Relaxed surfaces of MgAl2GeN4 (I-42m)

Miller indices refer to the conventional cell with roughly a = 4.5 Å, c = 8.8 Å. A slab's termination, or an adsorbate's site, needn't be the most stable one. Unless it was free, the lattice is the bulk crystal's, which may come from another functional.

A (102) slab (10 Al, 5 Ge, 5 Mg and 20 N atoms), relaxed in RPBE:
40
Lattice="4.5711 0 0 0 12.7277 0 0 0 20.8793" pbc="T T F"
N 0.886 4.781 7.131
Mg 0.127 0.026 7.218
N 1.223 1.691 7.231
N 1.121 11.003 7.265
N 1.064 7.886 7.37
Al 0.178 3.118 7.478
Al 0.175 9.493 7.524
Ge 0.154 6.328 7.565
N 3.304 9.495 8.72
Ge 2.237 11.104 8.749
Al 2.243 1.525 8.769
Mg 2.271 4.701 8.798
N 3.328 12.649 8.845
N 3.46 3.026 8.866
N 3.452 6.413 8.916
Al 2.274 7.899 8.879
Al 4.555 12.634 10.332
N 1.047 1.504 10.36
Ge 4.55 3.08 10.44
Mg 4.537 9.444 10.44
N 1.21 11.133 10.399
N 1.047 4.657 10.519
Al 4.555 6.254 10.547
N 1.21 7.755 10.48
N 3.46 3.135 12.014
N 3.328 6.24 12.035
Al 2.274 10.99 12
N 3.452 12.476 11.964
Mg 2.271 1.46 12.082
Al 2.243 4.636 12.11
Ge 2.237 7.785 12.131
N 3.304 9.394 12.159
Ge 0.154 12.56 13.315
Al 0.178 3.043 13.402
Al 0.175 9.396 13.355
N 1.064 11.003 13.51
N 1.223 4.469 13.649
N 1.121 7.886 13.614
N 0.886 1.38 13.748
Mg 0.127 6.135 13.661

A (102) slab with H added as an adsorbate (20 Al, 10 Ge, 1 H, 10 Mg and 40 N atoms, net moment 1 μB), relaxed in RPBE with the first 46 atoms held:
81
Lattice="9.1422 0 0 0 12.7277 0 0 0 20.8793" pbc="T T F"
N 0.886 4.781 5.881
N 5.457 4.781 5.881
Mg 0.127 0.026 5.968
Mg 4.698 0.026 5.968
N 1.223 1.691 5.981
N 5.794 1.691 5.981
N 1.121 11.003 6.015
N 5.692 11.003 6.015
N 1.064 7.886 6.12
N 5.635 7.886 6.12
Al 0.178 3.118 6.228
Al 4.749 3.118 6.228
Ge 0.154 6.328 6.315
Ge 4.725 6.328 6.315
Al 0.175 9.493 6.274
Al 4.746 9.493 6.274
Al 2.243 1.525 7.519
Al 6.815 1.525 7.519
Mg 2.271 4.701 7.548
Mg 6.842 4.701 7.548
N 3.304 9.495 7.47
N 7.875 9.495 7.47
Ge 2.237 11.104 7.499
Ge 6.809 11.104 7.499
N 3.46 3.026 7.616
N 8.031 3.026 7.616
Al 2.274 7.899 7.629
Al 6.845 7.899 7.629
N 3.328 12.649 7.595
N 7.899 12.649 7.595
N 3.452 6.413 7.666
N 8.023 6.413 7.666
N 1.047 1.504 9.11
N 5.618 1.504 9.11
N 1.21 11.133 9.149
N 5.781 11.133 9.149
Al 4.555 12.634 9.082
Al 9.126 12.634 9.082
Ge 4.55 3.08 9.19
Ge 9.121 3.08 9.19
N 1.21 7.755 9.23
N 5.781 7.755 9.23
Mg 4.537 9.444 9.19
Mg 9.108 9.444 9.19
Al 4.555 6.254 9.297
Al 9.126 6.254 9.297
N 1.046 4.654 9.281
N 5.618 4.655 9.271
Al 6.864 11.006 10.742
N 3.455 12.478 10.713
N 8.049 12.487 10.709
Mg 2.257 1.43 10.793
Mg 6.842 1.434 10.823
N 3.45 3.123 10.767
N 8.024 3.124 10.761
N 3.33 6.236 10.785
N 7.899 6.235 10.785
Al 2.253 11.004 10.761
Al 2.251 4.636 10.864
Al 6.809 4.64 10.856
Ge 2.242 7.79 10.879
Ge 6.815 7.794 10.882
N 3.304 9.398 10.902
N 7.886 9.394 10.915
Al 4.757 3.037 12.138
Al 0.148 3.104 12.129
Al 0.201 9.403 12.113
Al 4.746 9.396 12.095
Ge 4.732 12.55 12.058
N 1.084 11.006 12.258
N 5.64 10.997 12.252
N 1.232 4.479 12.421
N 5.797 4.466 12.398
Mg 0.126 6.15 12.41
Mg 4.704 6.138 12.407
N 1.131 7.878 12.364
N 5.692 7.885 12.362
Ge 9.02 12.421 12.353
N 0.837 1.392 12.466
N 5.448 1.376 12.507
H 1.364 1.378 13.347

A (102) slab with H added as an adsorbate (20 Al, 10 Ge, 1 H, 10 Mg and 40 N atoms, net moment 1 μB), relaxed in RPBE with the first 46 atoms held:
81
Lattice="9.1422 0 0 0 12.7277 0 0 0 20.8793" pbc="T T F"
N 0.886 4.781 5.881
N 5.457 4.781 5.881
Mg 0.127 0.026 5.968
Mg 4.698 0.026 5.968
N 1.223 1.691 5.981
N 5.794 1.691 5.981
N 1.121 11.003 6.015
N 5.692 11.003 6.015
N 1.064 7.886 6.12
N 5.635 7.886 6.12
Al 0.178 3.118 6.228
Al 4.749 3.118 6.228
Ge 0.154 6.328 6.315
Ge 4.725 6.328 6.315
Al 0.175 9.493 6.274
Al 4.746 9.493 6.274
Al 2.243 1.525 7.519
Al 6.815 1.525 7.519
Mg 2.271 4.701 7.548
Mg 6.842 4.701 7.548
N 3.304 9.495 7.47
N 7.875 9.495 7.47
Ge 2.237 11.104 7.499
Ge 6.809 11.104 7.499
N 3.46 3.026 7.616
N 8.031 3.026 7.616
Al 2.274 7.899 7.629
Al 6.845 7.899 7.629
N 3.328 12.649 7.595
N 7.899 12.649 7.595
N 3.452 6.413 7.666
N 8.023 6.413 7.666
N 1.047 1.504 9.11
N 5.618 1.504 9.11
N 1.21 11.133 9.149
N 5.781 11.133 9.149
Al 4.555 12.634 9.082
Al 9.126 12.634 9.082
Ge 4.55 3.08 9.19
Ge 9.121 3.08 9.19
N 1.21 7.755 9.23
N 5.781 7.755 9.23
Mg 4.537 9.444 9.19
Mg 9.108 9.444 9.19
Al 4.555 6.254 9.297
Al 9.126 6.254 9.297
N 1.046 4.66 9.313
N 5.61 4.658 9.272
Al 6.882 11.02 10.749
N 3.467 12.473 10.704
N 8.065 12.472 10.693
Mg 6.877 1.411 10.815
N 3.442 3.126 10.785
N 8.022 3.159 10.757
Al 2.283 4.635 10.798
Al 6.797 4.639 10.847
N 3.324 6.233 10.802
N 7.882 6.234 10.767
Al 2.251 11.008 10.769
Mg 2.231 1.401 10.859
Ge 2.233 7.8 10.885
Ge 6.815 7.815 10.871
N 3.306 9.386 10.903
N 7.892 9.39 10.912
Al 0.116 2.934 12.13
Al 4.787 3.013 12.129
Al 0.205 9.429 12.12
Al 4.748 9.405 12.097
Ge 4.735 12.549 12.056
N 1.097 11.006 12.251
N 5.643 10.997 12.252
N 1.133 4.478 12.398
N 5.794 4.468 12.402
Mg 0.018 6.213 12.386
Mg 4.74 6.156 12.39
N 1.113 7.87 12.368
N 5.708 7.897 12.363
Ge 9.113 12.516 12.365
N 0.914 1.382 12.48
N 5.487 1.368 12.48
H 1.711 4.362 13.239

A (102) slab (20 Al, 10 Ge, 10 Mg and 40 N atoms), relaxed in RPBE with the first 46 atoms held:
80
Lattice="9.1422 0 0 0 12.7277 0 0 0 20.8793" pbc="T T F"
N 0.886 4.781 5.881
N 5.457 4.781 5.881
Mg 0.127 0.026 5.968
Mg 4.698 0.026 5.968
N 1.223 1.691 5.981
N 5.794 1.691 5.981
N 1.121 11.003 6.015
N 5.692 11.003 6.015
N 1.064 7.886 6.12
N 5.635 7.886 6.12
Al 0.178 3.118 6.228
Al 4.749 3.118 6.228
Ge 0.154 6.328 6.315
Ge 4.725 6.328 6.315
Al 0.175 9.493 6.274
Al 4.746 9.493 6.274
Al 2.243 1.525 7.519
Al 6.815 1.525 7.519
Mg 2.271 4.701 7.548
Mg 6.842 4.701 7.548
N 3.304 9.495 7.47
N 7.875 9.495 7.47
Ge 2.237 11.104 7.499
Ge 6.809 11.104 7.499
N 3.46 3.026 7.616
N 8.031 3.026 7.616
Al 2.274 7.899 7.629
Al 6.845 7.899 7.629
N 3.328 12.649 7.595
N 7.899 12.649 7.595
N 3.452 6.413 7.666
N 8.023 6.413 7.666
N 1.047 1.504 9.11
N 5.618 1.504 9.11
N 1.21 11.133 9.149
N 5.781 11.133 9.149
Al 4.555 12.634 9.082
Al 9.126 12.634 9.082
Ge 4.55 3.08 9.19
Ge 9.121 3.08 9.19
N 1.21 7.755 9.23
N 5.781 7.755 9.23
Mg 4.537 9.444 9.19
Mg 9.108 9.444 9.19
Al 4.555 6.254 9.297
Al 9.126 6.254 9.297
N 1.047 4.657 9.269
N 5.618 4.657 9.269
N 3.452 12.477 10.714
N 8.023 12.476 10.714
Mg 2.271 1.461 10.831
Mg 6.842 1.461 10.832
N 3.46 3.135 10.765
N 8.032 3.135 10.764
N 3.328 6.24 10.784
N 7.899 6.24 10.785
Al 2.275 10.99 10.75
Al 6.845 10.99 10.75
Al 2.243 4.636 10.86
Al 6.815 4.636 10.86
Ge 2.237 7.785 10.881
Ge 6.809 7.785 10.881
N 3.304 9.395 10.909
N 7.875 9.394 10.909
Al 0.175 9.397 12.105
Al 4.746 9.397 12.105
Ge 0.154 12.562 12.065
Ge 4.725 12.561 12.065
Al 0.179 3.044 12.153
Al 4.749 3.043 12.152
N 1.064 11.004 12.26
N 5.635 11.003 12.26
N 1.224 4.471 12.4
N 5.795 4.47 12.399
Mg 0.126 6.136 12.412
Mg 4.697 6.135 12.411
N 1.12 7.886 12.363
N 5.691 7.886 12.363
N 0.887 1.381 12.499
N 5.457 1.38 12.499

A (110) slab (12 Al, 6 Ge, 6 Mg and 24 N atoms), relaxed in r2SCAN+rVV10 with the first 16 atoms held:
48
Lattice="5.3882 0 0 -1.6373 5.1334 0 0 0 31.9186" pbc="T T F"
Mg 0 0 13.518
N 1.928 0.702 13.518
Ge 1.875 2.567 13.518
N 3.668 3.083 13.518
N 0.953 3.241 14.993
Al 2.694 0 15.107
Al -0.819 2.567 15.107
N 4.466 0.674 15.222
Ge 0 0 16.697
N 1.793 0.517 16.697
Mg 1.875 2.567 16.697
N 3.803 3.269 16.697
N 4.466 0.674 18.171
Al 2.694 0 18.286
Al -0.819 2.567 18.286
N 0.953 3.241 18.401
N 1.871 0.693 7.2
N 3.659 3.14 7.2
Mg -1.614 5.116 7.16
Ge 2.07 2.425 7.415
N 0.937 3.253 8.6
Al -0.819 2.572 8.725
Al 1.052 5.132 8.725
N 4.455 0.682 8.846
Ge 5.387 0.001 10.326
N 1.794 0.513 10.341
N 3.808 3.268 10.341
Mg 1.877 2.565 10.358
N 4.465 0.674 11.807
Al 2.693 0.002 11.927
Al 4.568 2.567 11.927
N 0.951 3.242 12.045
Mg 0 0 19.877
N 1.927 0.703 19.871
Ge 1.872 2.569 19.884
N 3.666 3.084 19.871
Al 2.696 0.001 21.45
Al 4.569 2.565 21.45
N 0.958 3.237 21.367
N 4.469 0.671 21.583
N 1.782 0.535 23.044
N 3.782 3.273 23.044
Mg 1.887 2.558 23.142
Ge -1.635 5.132 23.081
Al -0.641 2.495 24.45
Al 1.179 4.986 24.45
N 4.435 0.696 24.532
N 0.907 3.274 24.792

A (102) slab (22 Al, 11 Ge, 11 Mg and 44 N atoms), relaxed in r2SCAN+rVV10 with the first 26 atoms held:
88
Lattice="4.4956 0 0 0 12.5121 0 0 0 30.1436" pbc="T T F"
N 3.291 9.21 12.041
N 1.043 10.763 13.413
Al 0 2.923 13.509
N 1.205 4.39 13.526
Mg 0 6.051 13.509
N 1.205 7.711 13.492
Al 0 9.179 13.509
Ge 0 12.307 13.509
N 1.043 1.339 13.604
N 3.291 2.892 14.976
Al 2.248 1.308 15.072
Ge 2.248 4.436 15.072
Al 2.248 7.564 15.072
N 3.453 9.031 15.089
Mg 2.248 10.692 15.072
N 3.453 12.352 15.055
N 3.291 5.98 15.168
N 1.043 7.533 16.539
Mg 0 2.82 16.635
N 1.205 4.481 16.618
Al 0 5.948 16.635
Ge 0 9.076 16.635
Al 0 12.205 16.635
N 1.205 1.16 16.652
N 1.043 10.62 16.731
N 3.291 12.173 18.102
N 0.885 4.692 7.131
Mg 0.129 0.017 7.232
N 1.226 1.651 7.238
N 1.136 10.825 7.293
N 1.059 7.758 7.351
Al 0.181 3.05 7.451
Ge 0.167 6.225 7.513
Al 0.184 9.346 7.507
Al 2.236 1.486 8.749
Mg 2.252 4.607 8.734
N 3.279 9.339 8.708
N 3.43 2.973 8.844
N 3.41 6.297 8.839
Al 2.262 7.774 8.82
Ge 2.233 10.923 8.751
N 3.309 12.431 8.858
N 1.051 1.476 10.299
Ge 0.003 3.007 10.39
Al 0.003 6.141 10.428
N 1.195 7.624 10.397
Mg 0.001 9.309 10.412
N 1.227 10.944 10.359
Al 0.007 12.407 10.354
N 1.048 4.567 10.457
Mg 2.252 1.403 11.938
N 3.454 3.074 11.932
Al 2.244 4.53 11.937
N 3.282 6.123 11.861
Ge 2.245 7.672 11.948
Al 2.249 10.805 11.937
N 3.462 12.26 11.954
Ge 2.245 1.199 18.195
Al 2.244 4.341 18.207
N 3.454 5.798 18.212
Mg 2.252 7.468 18.206
N 3.462 9.123 18.19
Al 2.249 10.579 18.206
N 3.282 2.748 18.283
N 1.195 1.248 19.747
Al 0.003 2.73 19.715
N 1.048 4.305 19.687
Mg 0.001 12.074 19.731
Ge 0.003 5.864 19.753
N 1.051 7.395 19.845
Al 0.007 8.976 19.79
N 1.227 10.439 19.785
Al 2.262 1.097 21.324
N 3.41 2.574 21.305
N 3.43 5.898 21.3
N 3.309 8.953 21.286
Mg 2.252 4.264 21.409
Al 2.236 7.385 21.395
Ge 2.233 10.461 21.392
N 3.279 12.045 21.436
Ge 0.167 2.646 22.631
Al 0.184 12.038 22.636
Al 0.181 5.821 22.693
N 1.059 1.114 22.792
N 1.226 7.22 22.906
Mg 0.129 8.854 22.911
N 1.136 10.559 22.851
N 0.885 4.18 23.013
